Zr6C (P-31m)

Zr6C was modelled from Hf6C (P-31m; itself a constructed crystal) by replacing Hf by Zr.

Method
Our DFT code relaxed the cell in r2SCAN, with our DFT code's soft PAW datasets, plane waves to 500 eV, Gaussian smearing of 0.1 eV. A copy was also relaxed with the hybrid HSE06 (our DFT code), PBEsol (our DFT code) and the machine-learned potential PET-OMAD-S.

Computing times, on virtual CPUs of a shared AMD EPYC server
Method | k-points | One run
r2SCAN (our DFT code) | 8×8×7 | 40 s on 1 CPU
r2SCAN (VASP) | 8×8×7 | not given
PBEsol (our DFT code) | 8×8×7 | 23 s on 1 CPU
r2SCAN+SOC (our DFT code) | 8×8×7 | 87 s on 1 CPU
HSE12s (our DFT code) | 7×7×6 | 36 s on 6 CPUs
HSE06 (our DFT code) | 7×7×6 | 41 s on 6 CPUs
PET-OMAD-S | n/a | under 1 s on 1 CPU
One run is the wall time to compute the 7-atom cell from scratch, at fixed geometry with those k-points, plus any analysis of its bands, orbitals and charges, which differs between methods.

The formation energy's elemental references include diamond-cubic C. HSE06 tends to make a metal's bands too wide and its moments too large, so a GGA is often nearer to measurement. The density of states is a broadened average over interpolated bands, and can be 20% or more from the value at the Fermi level itself.

Structure
data_Zr6C
_symmetry_space_group_name_H-M 'P-31m'
_symmetry_Int_Tables_number 162
_cell_length_a 5.717
_cell_length_b 5.717
_cell_length_c 5.262
_cell_angle_alpha 90
_cell_angle_beta 90
_cell_angle_gamma 120
loop_
_atom_site_label
_atom_site_fract_x
_atom_site_fract_y
_atom_site_fract_z
C1 0 0 0
Zr1 0 0.3251 0.251

Properties
Property | r2SCAN | HSE06 | PBEsol | PET-OMAD-S
Formation energy (eV/atom) | −0.272 | −0.277 | −0.226 | −0.243
Volume per atom (Å³) | 21.27 | 21.21 | 20.44 | 20.21
Bulk modulus (GPa) | n/a | n/a | 107 | 92
Density of states at E_F (states/eV per atom) | 0.77 | 0.49 | 0.96 | n/a
Shear modulus (GPa) | n/a | n/a | 48 | 41
Debye temperature from elasticity (K) | n/a | n/a | 330 | 306
Highest phonon at Γ (cm⁻¹) | n/a | 563 | 557 | 544

It has no band gap in r2SCAN, and the states at the Fermi level are mainly Zr d. It has none in HSE12s or HSE06 either.

Stability
At 0 K, PBEsol finds no imaginary vibration at the zone centre.